Relaxed surfaces of CdMgCaTe3 (Cc)

Miller indices refer to the conventional cell with roughly a = 14.2 Å, b = 8.2 Å, c = 7.6 Å, beta = 90.2°. A slab's termination, or an adsorbate's site, needn't be the most stable one. Unless it was free, the lattice is the bulk crystal's, which may come from another functional.

A (100) slab (4 Ca, 4 Cd, 4 Mg and 12 Te atoms), relaxed in r2SCAN+rVV10 with the first 8 atoms held:
24
Lattice="7.4866 0 0 0 8.283 0 0 0 27.2784" pbc="T T F"
Mg 0.016 2.779 12.486
Mg 3.759 5.504 12.486
Te 2.79 2.9 12.623
Te 6.533 5.383 12.623
Te 6.596 1.293 14.655
Te 2.853 6.99 14.655
Cd 3.776 1.372 14.788
Cd 0.033 6.911 14.788
Te 2.987 2.643 7.368
Te 6.73 5.64 7.368
Cd 0.482 3.356 8.216
Cd 4.225 4.927 8.216
Ca 3.641 1.401 10.066
Te 6.743 1.608 10.075
Te 2.999 6.675 10.075
Ca 7.384 6.882 10.066
Te 2.988 2.528 17.259
Ca 7.374 2.75 17.259
Ca 3.631 5.533 17.259
Te 6.731 5.755 17.259
Mg 4.138 0.831 19.135
Mg 0.395 7.452 19.135
Te 6.656 1.45 19.89
Te 2.912 6.832 19.89

A (010) slab (6 Ca, 6 Cd, 6 Mg and 18 Te atoms), relaxed in r2SCAN+rVV10:
36
Lattice="7.4866 0 0 -0.0314 14.29 0 0 0 24.9612" pbc="T T F"
Te 6.554 2.247 7.278
Te 6.63 7.321 7.301
Te 6.804 11.871 7.617
Ca 3.841 11.917 7.992
Mg 4.131 2.354 8.376
Cd 4.199 7.181 8.458
Ca 7.326 4.767 8.826
Cd 7.272 0.065 8.873
Mg 7.336 9.461 8.901
Te 2.936 4.746 9.047
Te 2.694 0.166 9.171
Te 2.677 9.384 9.216
Te 6.471 0.227 11.623
Te 6.396 9.314 11.556
Cd 3.658 0.028 11.846
Mg 3.633 9.521 11.843
Te 6.639 4.741 11.856
Ca 3.559 4.751 12.059
Ca 7.287 11.896 12.902
Mg 7.392 2.376 13.118
Cd 7.386 7.173 13.115
Te 2.88 11.886 13.105
Te 2.712 7.372 13.338
Te 2.668 2.169 13.405
Te 6.436 2.239 15.745
Te 6.422 7.311 15.791
Te 6.664 11.891 15.915
Mg 3.609 2.316 16.06
Cd 3.513 7.21 16.088
Ca 3.567 11.912 16.135
Cd 0.472 0.036 16.503
Mg 0.372 9.499 16.586
Ca 0.113 4.772 16.969
Te 3.076 4.726 17.344
Te 2.902 0.176 17.661
Te 2.795 9.392 17.683

A (100) slab (4 Ca, 4 Cd, 4 Mg and 12 Te atoms), relaxed in r2SCAN+rVV10 with the first 8 atoms held:
24
Lattice="7.4866 0 0 0 8.283 0 0 0 26.8643" pbc="T T F"
Te 2.837 2.849 12.077
Te 6.581 5.434 12.077
Cd 0.017 2.769 12.209
Cd 3.76 5.514 12.209
Ca 3.657 1.435 14.655
Te 6.736 1.553 14.664
Te 2.992 6.73 14.664
Ca 7.4 6.848 14.655
Te 3.11 2.506 7.363
Te 6.853 5.777 7.363
Ca 0.157 2.916 7.844
Ca 3.9 5.367 7.844
Mg 3.722 1.428 9.833
Mg 7.465 6.855 9.833
Te 6.504 1.204 10.073
Te 2.761 7.079 10.073
Mg 0.01 2.756 17.111
Mg 3.753 5.527 17.111
Te 2.806 2.884 17.189
Te 6.55 5.399 17.189
Cd 4.094 0.923 18.72
Cd 0.351 7.36 18.72
Te 6.691 1.462 19.42
Te 2.948 6.821 19.42

A (110) slab (4 Ca, 4 Cd, 4 Mg and 12 Te atoms), relaxed in r2SCAN+rVV10 with the first 8 atoms held:
24
Lattice="7.4866 0 0 -0.0157 8.2585 0 0 0 27.2918" pbc="T T F"
Cd 0.017 5.587 12.437
Te 2.837 5.741 12.439
Ca 3.657 2.802 12.509
Te 6.736 2.853 12.616
Te 6.581 7.038 14.676
Cd 3.76 6.963 14.811
Mg 0.016 1.401 14.874
Te 2.79 1.343 15.048
Te 6.693 2.687 7.385
Te 2.882 5.623 7.661
Cd 4.161 3.268 8.251
Mg 0.318 4.982 8.259
Te 2.993 1.318 9.937
Ca 7.381 1.324 10.006
Te 6.5 6.649 10.019
Mg 3.695 6.849 9.998
Te 3.025 5.455 17.102
Te 6.497 2.573 17.185
Ca 7.417 5.498 17.218
Mg 3.693 2.717 17.315
Cd 0.385 0.968 19.015
Ca 3.909 7.271 19.391
Te 2.88 1.815 19.787
Te 6.86 6.828 19.893

A (310) slab (6 Ca, 6 Cd, 6 Mg and 18 Te atoms), relaxed in r2SCAN+rVV10 with the first 12 atoms held:
36
Lattice="7.4866 0 0 -0.0157 14.3324 0 0 0 24.8757" pbc="T T F"
Te 2.837 9.741 11.639
Te 2.992 4.636 11.688
Ca 7.4 4.743 11.739
Cd 0.017 9.606 11.715
Mg 0.016 0.02 11.789
Te 2.79 0.056 11.968
Te 6.581 11.983 12.928
Mg 3.759 2.382 13.147
Cd 3.76 11.986 13.083
Te 6.533 2.209 13.206
Ca 3.657 7.231 13.17
Te 6.736 7.328 13.236
Te 3.074 2.585 7.314
Te 3.165 11.852 7.47
Te 2.983 7.245 7.586
Ca 0.22 11.902 7.864
Cd 0.569 2.56 8.292
Mg 0.429 7.152 8.323
Te 6.563 4.835 8.803
Cd 3.634 4.842 8.884
Mg 3.675 9.569 8.95
Ca 3.667 0.098 9
Te 6.786 0.192 9.089
Te 6.519 9.385 9.064
Te 2.823 2.618 15.755
Cd 7.394 2.469 15.925
Te 3.077 11.843 15.854
Ca 7.442 11.94 15.907
Mg 7.441 7.224 15.984
Te 2.8 7.255 16.105
Cd 4.226 4.896 16.48
Mg 4.265 9.495 16.652
Ca 4.028 0.157 17.04
Te 6.79 4.85 17.293
Te 6.971 0.17 17.483
Te 6.775 9.432 17.498
